Relaxed structures: amorphous Al56Zr39Hf5 oxide

A learned potential made each cell by melting and quenching, and DFT then relaxed it at 0 K.

A cell of the glass, with its volume free (Al20Hf2O62Zr14), relaxed in r2SCAN+rVV10:
98
Lattice="10.5518 0 0 0 10.5518 0 0 0 10.5518" pbc="T T T"
O 0.545 7.654 0.008
O 7.807 2.839 0.107
O 7.24 5.245 0.333
O 4.93 3.796 0.403
Al 5.381 0.003 0.537
Zr 1.601 2.192 0.63
Zr 1.349 5.856 0.601
Al 4.31 7.844 0.642
Hf 0.975 9.516 0.638
O 3.369 6.316 0.687
O 10.378 0.607 1
O 9.917 5.329 0.959
O 7.108 10.293 0.952
Al 6.551 3.86 1.216
O 2.125 4.041 1.345
Zr 8.41 1.327 1.414
Al 7.517 8.587 1.379
O 2.771 8.796 1.514
O 5.819 8.088 1.765
O 4.58 0.375 2.075
O 6.713 2.305 2.22
Zr 3.903 4.897 2.195
O 1.943 1.152 2.384
O 9.78 2.511 2.408
O 8.745 7.977 2.498
O 5.881 4.852 2.606
O 1.06 6.568 2.65
Al 0.152 0.918 2.924
Al 5.243 1.744 2.917
O 4.033 3.01 3.005
Zr 9.624 6.025 3.022
O 0.727 9.651 3.023
O 8.922 0.189 3.126
O 3.956 6.92 3.122
Zr 2.94 10.005 3.195
O 8.282 4.561 3.41
Al 5.411 7.803 3.511
Al 2.355 6.802 3.852
Al 9.484 3.151 4.048
O 2.753 5.093 4.126
Al 6.718 4.991 4.245
Hf 9.518 9.1 4.186
O 0.061 4.498 4.293
O 6.58 6.811 4.345
O 4.781 9.28 4.252
O 0.295 1.727 4.521
O 5.201 1.65 4.671
Al 4.156 3.114 4.773
O 9.47 7.087 4.802
O 2.803 0.199 5.08
Al 1.571 4.28 5.086
O 2.032 7.948 5.08
O 8.356 2.532 5.215
O 5.269 4.351 5.249
O 7.722 9.077 5.199
O 2.572 2.859 5.415
Al 1.636 1.385 5.58
Zr 5.001 0.042 5.924
O 7.476 5.06 5.988
Zr 7.794 7.083 6.092
O 10.095 9.818 6.059
O 6.807 0.574 6.654
Al 8.246 10.026 6.691
O 1.487 4.716 6.788
Al 1.77 8.158 6.803
Al 5.794 4.877 6.886
Zr 7.945 2.394 7.048
O 5.917 6.668 7.118
O 0.992 1.552 7.235
O 4.135 1.332 7.358
O 0.362 7.39 7.516
O 4.685 9.272 7.51
O 8.182 8.494 7.621
O 1.892 9.741 7.609
O 9.031 0.781 7.714
O 3.08 7.202 7.68
Al 0.157 10.538 7.676
O 4.142 4.69 7.847
O 6.35 3.472 7.929
Al 2.597 5.549 7.891
O 9.397 3.578 8.025
Al 4.788 7.603 8.057
Zr 0.85 3.311 8.243
Zr 3.498 0.009 8.719
O 8.407 6.038 8.772
Zr 9.675 7.836 8.95
Zr 4.648 3.034 9.114
O 1.494 5.179 9.227
O 10.401 9.713 9.268
O 2.61 2.663 9.353
O 5.35 7.097 9.672
Al 7.039 6.618 9.829
O 5.059 1.195 9.853
Zr 8.926 4.358 9.966
O 0.082 3.016 10.144
O 4.444 9.342 10.214
O 2.134 0.308 10.265
O 7.997 7.961 10.405

A cell of the glass, with its volume free (Al20Hf2O62Zr14), relaxed in r2SCAN+rVV10:
98
Lattice="10.5802 0 0 0 10.5802 0 0 0 10.5802" pbc="T T T"
Hf 3.473 10.426 0.325
Al 8.671 8.669 0.464
O 7.805 1.533 0.667
Al 5.436 5.893 0.696
Zr 4.072 3.083 0.856
O 8.59 6.958 0.977
O 1.565 9.809 1.344
O 0.147 1.538 1.44
O 4.552 1.028 1.518
O 8.57 4.333 1.539
O 4.062 5.142 1.521
O 1.554 4.238 1.563
O 3.824 8.787 1.593
Al 7.473 2.873 1.697
Al 2.406 5.763 1.676
O 9.373 9.487 1.764
O 5.833 3.337 1.979
Zr 10.428 3.527 2.035
O 1.448 7.282 1.975
Al 0.077 10.518 2.045
O 6.137 6.752 2.128
Al 5.203 8.217 2.581
O 6.298 9.497 2.742
Zr 8.131 6.199 2.863
O 3.31 2.734 2.955
Al 4.2 1.237 3.197
Zr 2.305 8.879 3.183
O 7.983 2.306 3.296
O 10.086 5.305 3.504
O 2.399 5.552 3.604
O 0.464 10.342 3.771
O 2.952 0.209 3.864
O 10.533 2.595 3.991
Al 3.22 4.082 4.049
O 8.793 7.603 4.035
O 4.103 8.131 4.023
Al 6.61 10.412 4.114
O 5.615 1.329 4.222
Al 0.89 6.209 4.182
O 7.636 4.857 4.345
O 4.839 4.461 4.548
O 0.988 7.937 4.462
Al 9.093 1.629 4.553
Zr 6.467 3.194 4.607
O 8.292 10.575 4.605
Zr 1.495 1.318 5.015
Zr 9.742 9.053 4.987
O 2.299 3.264 5.418
Zr 9.311 4.568 5.619
O 5.951 9.626 5.564
O 5.914 6.793 5.738
Al 4.843 8.21 5.662
O 8.274 2.701 5.783
O 0.618 5.513 5.834
O 10.187 0.963 5.937
Al 5.084 5.244 6.173
O 2.181 0.41 6.584
O 5.9 3.627 6.616
Al 1.902 4.54 6.6
O 8.329 8.387 6.633
O 3.398 5.458 6.662
O 8.495 5.864 6.829
O 3.525 8.232 6.817
O 0.14 8.828 6.771
Al 7.067 9.571 6.926
Al 6.964 6.894 7.304
O 10.188 3.56 7.383
Zr 2.013 9.216 7.499
Hf 9.264 1.713 7.66
O 7.67 0.325 7.844
O 6.046 8.446 7.803
O 5.613 5.736 7.914
Zr 9.764 7.397 8.016
O 1.822 4.565 8.349
O 1.319 7.336 8.448
O 7.741 2.671 8.74
Zr 6.073 3.816 8.708
Zr 3.43 6.015 8.75
Al 0.207 4.29 8.933
O 7.827 7.072 8.944
O 10.54 0.987 8.961
O 9.849 5.681 9.35
Al 5.871 8.535 9.539
O 2.343 9.413 9.5
O 4.204 4.411 9.668
O 5.01 10.118 9.68
Zr 6.82 0.833 9.786
O 9.968 8.478 9.798
O 5.346 2.254 9.852
O 4.937 7.155 10.104
Al 8.303 5.861 10.202
Al 0.751 1.749 10.328
O 0 3.317 10.321
O 7.25 9.347 10.321
O 6.749 5.019 10.357
O 2.524 1.673 10.547
O 2.352 6.318 10.492
Zr 1.251 8.015 10.545

A cell of the glass, with its volume free (Al20Hf2O62Zr14), relaxed in r2SCAN+rVV10:
98
Lattice="10.3486 0 0 0 10.3486 0 0 0 10.3486" pbc="T T T"
Zr 0.707 7.902 0.068
Zr 4.352 5.257 0.183
O 10.242 4.138 0.324
O 4.805 7.338 0.441
Al 2.558 0.224 0.531
O 9.234 8.727 0.482
O 8.953 0.892 0.786
O 1.51 1.693 0.893
Zr 8.397 5.194 0.906
O 2.306 6.83 0.912
Al 5.753 0.488 1.116
O 6.742 9.418 1.066
O 6.056 4.99 1.226
O 10.153 6.455 1.38
O 4.126 10.205 1.39
O 8.205 3.09 1.598
Zr 1.362 5.076 1.581
O 7.377 7.081 1.612
Zr 3.547 8.19 1.748
Al 8.15 8.668 1.83
O 3.417 4.635 1.943
O 1.745 9.459 1.856
Zr 10.042 2.002 2.127
O 5.81 1.495 2.549
Al 6.283 6.036 2.721
O 0.344 3.828 2.913
O 4.656 6.856 2.95
O 7.795 5.047 3.124
Zr 7.051 3.076 3.321
O 1.914 5.957 3.535
O 8.522 9.099 3.464
O 8.582 1.545 3.586
Al 3.655 5.299 3.648
Al 1.936 9.945 3.604
O 0.741 1.016 3.672
Al 5.005 0.737 3.95
O 5.345 4.537 3.911
O 3.187 8.611 3.967
O 5.707 9.436 4.061
O 3.244 0.823 4.239
O 6.705 6.944 4.333
Al 4.797 7.864 4.555
Al 7.231 8.61 4.574
O 3.006 3.809 4.737
Zr 0.67 4.875 4.694
O 0.857 9.127 4.767
Zr 9.493 0.111 4.853
O 5.673 2.132 4.919
Al 7.715 5.484 5.005
O 9.417 6.01 5.069
O 7.628 3.668 5.244
O 3.808 6.513 5.289
Al 4.69 3.677 5.493
Hf 2.257 2.023 5.59
O 0.587 3.166 5.716
Zr 2.104 7.763 5.865
O 7.944 9.26 5.986
O 8.603 1.405 6.126
Al 6.98 2.025 6.167
O 1.201 6.015 6.333
O 5.488 8.115 6.312
O 0.672 0.883 6.606
O 5.268 4.868 6.646
O 3.798 2.446 6.764
O 7.671 6.077 6.754
O 6.042 0.684 7.008
Al 4.718 6.531 6.964
O 0.272 8.313 7.045
O 2.664 9.559 7.144
Zr 9.649 6.544 7.188
Al 6.558 9.372 7.294
Hf 9.762 2.499 7.374
O 6.751 2.922 7.626
Al 0.983 9.821 7.599
O 3.232 7.198 7.691
O 9.628 4.509 7.797
Zr 6.838 4.872 8.234
Zr 5.086 1.919 8.456
O 1.09 2.884 8.491
Al 3.603 8.74 8.455
O 5.529 6.399 8.66
O 5.281 9.166 8.719
O 7.784 9.164 8.677
O 8.84 1.474 8.828
O 0.506 6.421 9.03
Al 0.611 4.599 9.08
O 4.939 3.832 9.236
O 0.391 9.826 9.225
O 7.996 6.344 9.477
O 3.352 1.355 9.558
Al 9.028 10.156 9.64
O 7.787 3.884 9.733
Al 2.142 2.606 9.846
Zr 6.614 7.849 9.885
O 2.661 8.993 9.941
O 2.305 4.397 10.022
O 6.294 1.48 10.126
Al 7.95 2.219 10.275

A cell of the glass, with its volume free (Al22HfO65Zr15), relaxed in r2SCAN+rVV10:
103
Lattice="10.4349 0 0 0 10.4349 0 0 0 10.4349" pbc="T T T"
O 0.54 5.021 0.027
O 8.508 5.146 0.046
Al 1.701 3.637 0.335
O 3.311 1.858 0.432
O 5.793 4.883 0.351
Al 7.088 6.176 0.537
Zr 5.538 8.993 0.606
Al 8.971 3.171 0.684
O 9.865 7.669 0.791
Al 7.198 0.976 0.921
O 1.684 10.184 0.889
O 0.432 2.477 1.149
O 5.618 7.116 1.12
Al 0.012 0.679 1.246
Al 9.789 5.814 1.237
O 2.748 6.625 1.202
Zr 1.402 8.191 1.296
O 8.748 1.526 1.491
O 5.72 1.82 1.576
O 7.245 9.693 1.764
O 4.256 9.647 1.884
Zr 3.105 0.749 2.087
O 2.176 3.952 2.106
O 9.399 4.224 2.185
O 8.067 6.389 2.194
O 10.093 9.665 2.328
O 0.597 6.439 2.589
Zr 8.491 8.407 2.639
Al 2.292 5.613 2.68
O 1.207 1.023 3.085
Al 5.58 2.355 3.229
Hf 0.593 3.026 3.248
O 2.043 8.667 3.223
O 5.767 4.076 3.389
Zr 7.903 4.568 3.707
O 4.271 1.303 3.785
O 3.561 6.156 3.799
Al 0.626 9.806 3.915
O 6.82 1.514 4.129
O 9.263 2.918 4.208
O 1.181 4.811 4.261
Al 0.235 6.442 4.427
O 10.076 8.183 4.392
O 7.538 8.441 4.377
Al 4.906 5.265 4.6
O 6.54 5.996 4.724
O 5.002 9.115 4.807
Al 5.578 0.387 4.894
O 9.123 5.718 4.97
Zr 3.108 8.17 4.967
O 9.795 0.221 5.058
O 1.479 2.587 5.158
Al 6.181 7.711 5.299
O 1.925 9.896 5.264
Zr 8.304 1.823 5.639
O 7.444 3.803 5.619
O 1.567 6.76 5.67
O 4.189 4.159 5.809
O 4.632 6.916 5.945
Zr 8.858 9.046 6.004
O 7.227 10.4 5.967
Zr 2.078 4.29 6.105
Al 7.85 5.47 6.283
Zr 1.486 1.008 6.411
O 5.134 1.302 6.353
O 7.466 7.225 6.674
Al 4.673 2.872 7.066
O 10.181 1.537 7.193
O 2.906 8.449 7.218
O 2.861 2.627 7.284
O 0.009 8.736 7.282
O 0.749 4.874 7.512
O 7.635 1.873 7.625
O 5.56 8.856 7.619
Zr 1.211 6.961 7.723
Al 4.345 7.406 7.654
O 8.301 4.805 7.842
Zr 6.274 0.334 7.906
O 8.051 9.284 8.048
O 2.191 0.346 8.302
O 5.754 3.675 8.267
O 3.072 6.246 8.347
Al 6.892 7.783 8.294
Al 7.528 3.369 8.579
O 9.833 6.727 8.631
O 5.582 6.607 8.684
O 4.655 1.57 8.777
Al 2.637 9.21 8.837
Al 10.323 1.726 8.928
Al 2.892 1.804 9.014
Al 9.779 4.954 8.961
O 1.37 2.577 9.33
O 9.36 3.14 9.317
Zr 9.535 8.643 9.312
O 1.31 8.27 9.51
O 3.971 8.536 9.742
O 9.946 0.265 9.902
O 6.503 0.092 9.954
O 7.565 7.706 9.958
O 3.378 4.192 10.112
Zr 4.16 6.084 10.191
O 7.241 2.701 10.298
Zr 5.142 3.016 10.318

A cell of the glass, with its volume free (Al20Hf2O62Zr14), relaxed in r2SCAN+rVV10:
98
Lattice="10.4885 0 0 0 10.4885 0 0 0 10.4885" pbc="T T T"
Al 1.068 1.604 0.009
Al 6.953 9.073 0.036
O 9.38 0.237 0.083
O 8.04 5.22 0.195
O 2.769 2.351 0.322
O 0.23 5.556 0.286
O 6.623 0.268 0.441
O 6.006 7.595 0.383
O 0.585 8.034 0.478
O 8.035 2.799 0.831
O 5.354 3.011 0.757
O 2.863 4.899 0.845
O 1.337 10.41 0.779
Al 8.087 1.069 0.938
O 8.363 8.395 0.899
Zr 4.615 0.841 1.197
Zr 9.723 4.013 1.174
O 3.104 7.996 1.181
Zr 1.643 6.459 1.548
O 0.513 2.413 1.567
Zr 7.415 6.546 1.59
Zr 10.118 9.461 1.719
Zr 2.322 3.196 2.258
O 4.899 9.832 2.34
Al 5.591 3.487 2.482
O 6.153 5.15 2.504
O 9.037 6.033 2.513
O 8.679 0.648 2.569
O 0.863 4.748 2.574
Al 4.037 8.382 2.704
O 3.127 1.341 2.753
O 0.678 7.412 3.107
O 6.377 2.147 3.153
O 4.054 4.006 3.185
O 3.13 6.559 3.215
O 9.093 3.395 3.256
Al 4.676 5.707 3.449
O 5.504 7.48 3.352
O 8.991 8.696 3.455
O 0.64 10.39 3.53
Al 8.047 2.02 3.553
Al 2.363 0.249 3.933
Al 0.006 4.103 3.996
Al 9.527 7.014 3.969
O 2.949 9.017 4.032
O 1.413 3.123 4.349
Zr 9.511 10.209 4.739
Zr 1.914 7.286 4.771
O 7.903 6.671 4.867
O 9.972 5.408 4.998
O 8.418 1.43 5.173
O 4.966 5.882 5.183
Zr 6.199 7.552 5.296
O 2.635 0.997 5.523
O 10.456 7.927 5.486
Al 2.319 3.634 5.747
O 2.144 5.423 5.839
O 4.066 3.415 6.02
O 6.768 3.894 6.21
O 8.013 9.014 6.171
Zr 8.36 5.264 6.325
O 0.105 10.442 6.419
O 2.825 7.708 6.538
O 5.397 8.988 6.535
Al 5.17 4.788 6.559
O 6.13 0.924 6.862
Zr 4.25 1.549 6.861
Al 9.45 8.228 6.906
Al 1.504 0.796 7.065
O 1.566 2.694 7.135
O 9.369 3.583 7.095
O 6.427 6.27 7.121
Hf 7.747 2.26 7.151
Al 3.812 8.898 7.307
Al 6.945 9.854 7.372
Al 2.402 6.184 7.534
O 9.124 6.592 7.624
O 3.052 10.416 7.651
O 8.317 0.489 8.013
O 3.988 5.385 7.986
Al 0.353 3.586 8.119
O 0.997 5.222 8.208
O 4.224 2.487 8.535
O 9.928 8.76 8.511
O 0.887 0.712 8.826
O 7.142 3.048 8.783
O 6.868 8.761 8.779
O 1.815 7.404 8.854
O 4.114 8.146 8.858
Al 9.767 10.465 8.851
Zr 5.617 6.913 8.97
Zr 10.451 6.815 9.276
O 0.048 3.011 9.736
Zr 3.9 3.92 9.856
O 5.618 5.067 9.898
Hf 2.422 9.062 10.129
O 3.893 10.344 10.236
Al 6.906 3.814 10.303

A cell of the glass, with its volume free (Al20Hf2O62Zr14), relaxed in r2SCAN+rVV10:
98
Lattice="10.6582 0 0 0 10.6582 0 0 0 10.6582" pbc="T T T"
O 6.105 9.496 0.069
O 1.248 9.731 0.055
Al 5.147 5.207 0.293
O 3.448 0.521 0.488
O 6.426 3.984 0.452
Hf 5.553 0.658 0.606
O 1.603 2.665 0.585
Zr 8.151 4.847 0.614
Al 2.641 4.214 1.025
O 2.953 7.755 1.11
O 6.672 6.383 1.171
O 9.532 3.371 1.517
O 1.111 5.105 1.5
Al 1.654 8.868 1.505
O 9.639 10.112 1.479
O 3.956 5.355 1.582
O 7.117 1.216 1.684
Al 9.186 8.396 1.726
Zr 8.98 1.342 1.95
O 9.011 6.333 1.964
O 0.282 7.948 2.097
Zr 2.67 1.24 2.219
Al 0.092 6.252 2.322
O 4.711 1.469 2.408
Al 3.675 6.811 2.55
O 2.577 3.315 2.702
O 2.131 9.996 2.717
Zr 0.396 3.57 2.918
O 0.569 1.485 3.027
O 5.265 7.46 3.022
O 7.981 8.52 3.01
Zr 7.169 6.621 3.31
O 2.884 5.691 3.846
O 8.715 0.376 3.875
O 9.365 2.743 3.925
O 0.066 5.444 3.876
O 3.165 8.044 4.099
O 7.11 4.767 4.162
O 5.968 10.075 4.228
O 3.225 0.968 4.332
Al 2.989 3.991 4.282
Al 7.719 9.7 4.286
Zr 5.279 1.519 4.446
Al 10.227 1.015 4.481
Al 5.072 8.475 4.538
O 4.59 3.516 4.737
Zr 2.381 9.884 4.813
Al 8.245 3.639 4.93
O 8.752 6.839 5.009
O 1.495 3.542 5.096
O 0.366 10.112 5.056
O 6.22 7.276 5.231
Al 2.777 6.7 5.278
Al 10.231 6.078 5.532
O 7.004 2.544 5.608
O 4.166 9.141 5.95
O 8.054 9.174 5.935
O 9.568 4.327 5.997
O 1.222 6.984 6.027
O 10.353 1.632 6.139
Zr 5.545 4.821 6.097
O 3.968 5.918 6.27
Al 7.626 7.278 6.343
O 4.889 1.265 6.365
Al 0.332 3.239 6.371
O 2.208 10.448 6.813
O 7.277 5.528 6.909
Zr 0.231 10.53 7.155
O 10.001 6.37 7.408
Zr 4.203 10.391 7.525
Al 7.694 9.629 7.573
Zr 6.635 1.977 7.66
O 5.213 3.55 7.73
Al 0.831 7.236 7.866
O 6.295 10.578 7.858
O 7.277 7.998 8.042
O 8.247 2.937 8.145
O 0.494 3.538 8.054
Hf 8.868 4.852 8.134
O 0.184 8.831 8.234
O 8.977 10.572 8.242
O 3.314 1.344 8.67
O 0.793 0.77 8.993
O 2.04 6.862 9.018
Al 4.261 2.785 9.092
O 3.449 9.317 9.171
O 7.728 5.841 9.52
O 5.689 1.803 9.62
Al 2.41 0.117 9.729
Zr 0.105 2.741 9.874
O 9.734 4.494 9.946
O 4.88 6.745 9.935
Al 3.304 7.634 9.909
Zr 6.804 7.68 10.086
Zr 9.958 10.037 10.054
O 3.774 3.994 10.253
O 9.456 1.337 10.533
O 8.766 8.339 10.629
